Relaxed point defects in Y6LiMg22 (R3m)

Each is one defect in a periodic cell, named by the atoms that it adds and removes. Nearby atoms may have rearranged, and its site needn't be the most stable one. Unless it was free, the lattice is the bulk crystal's, which may come from another functional.

One interstitial H atom (HLi2Mg44Y12), relaxed in r2SCAN with the lattice free:
59
Lattice="10.0238 0 0 -5.0119 8.6809 0 20.0476 -11.5745 16.4509" pbc="T T T"
Mg 0 5.784 1.152
Mg 3.384 1.951 1.385
Mg 6.639 1.951 1.385
Mg 5.011 4.77 1.385
Y 0 2.242 1.583
Y -3.069 7.556 1.583
Y 3.068 7.556 1.583
Mg 5.011 -0.119 3.115
Mg 2.405 4.396 3.115
Mg 7.618 4.396 3.115
Mg 5.011 2.891 4.039
Mg 15.035 -2.896 4.123
Mg 10.023 -2.824 4.079
Mg 7.58 1.408 4.079
Mg 12.467 1.408 4.079
Li 10.023 -0.003 4.312
Mg 7.43 -1.5 5.099
Mg 12.617 -1.5 5.099
Mg 10.023 2.992 5.099
Y 5.011 0.636 6.608
Y 3.059 4.018 6.608
Y 6.964 4.018 6.608
Mg 10.023 -1.891 6.842
Mg 8.388 0.941 6.842
Mg 11.659 0.941 6.842
Mg 15.035 -2.896 7.078
Mg 7.517 -1.45 8.219
Mg 12.53 -1.45 8.219
Mg 10.023 2.891 8.219
Mg 10.023 -0.003 9.387
Mg 13.402 -3.839 9.618
Mg 16.669 -3.839 9.618
Mg 15.035 -1.01 9.618
Y 18.182 -6.867 9.8
Y 21.912 -6.867 9.8
Y 20.047 -3.637 9.8
H 20.047 -5.79 10.406
Mg 15.035 -5.91 11.349
Mg 12.425 -1.39 11.349
Mg 17.645 -1.39 11.349
Mg 20.047 -8.654 12.34
Mg 17.567 -4.358 12.34
Mg 22.527 -4.358 12.34
Mg 15.035 -2.896 12.3
Mg 25.059 -8.684 12.368
Li 20.047 -5.79 12.37
Mg 17.46 -7.284 13.306
Mg 22.634 -7.284 13.306
Mg 20.047 -2.803 13.306
Y 21.994 -10.453 14.865
Y 28.124 -10.453 14.865
Y 25.059 -5.145 14.865
Mg 20.047 -7.673 15.057
Mg 18.416 -4.848 15.057
Mg 21.678 -4.848 15.057
Mg 25.059 -8.684 15.304
Mg 17.54 -7.237 16.436
Mg 22.554 -7.237 16.436
Mg 20.047 -2.895 16.436
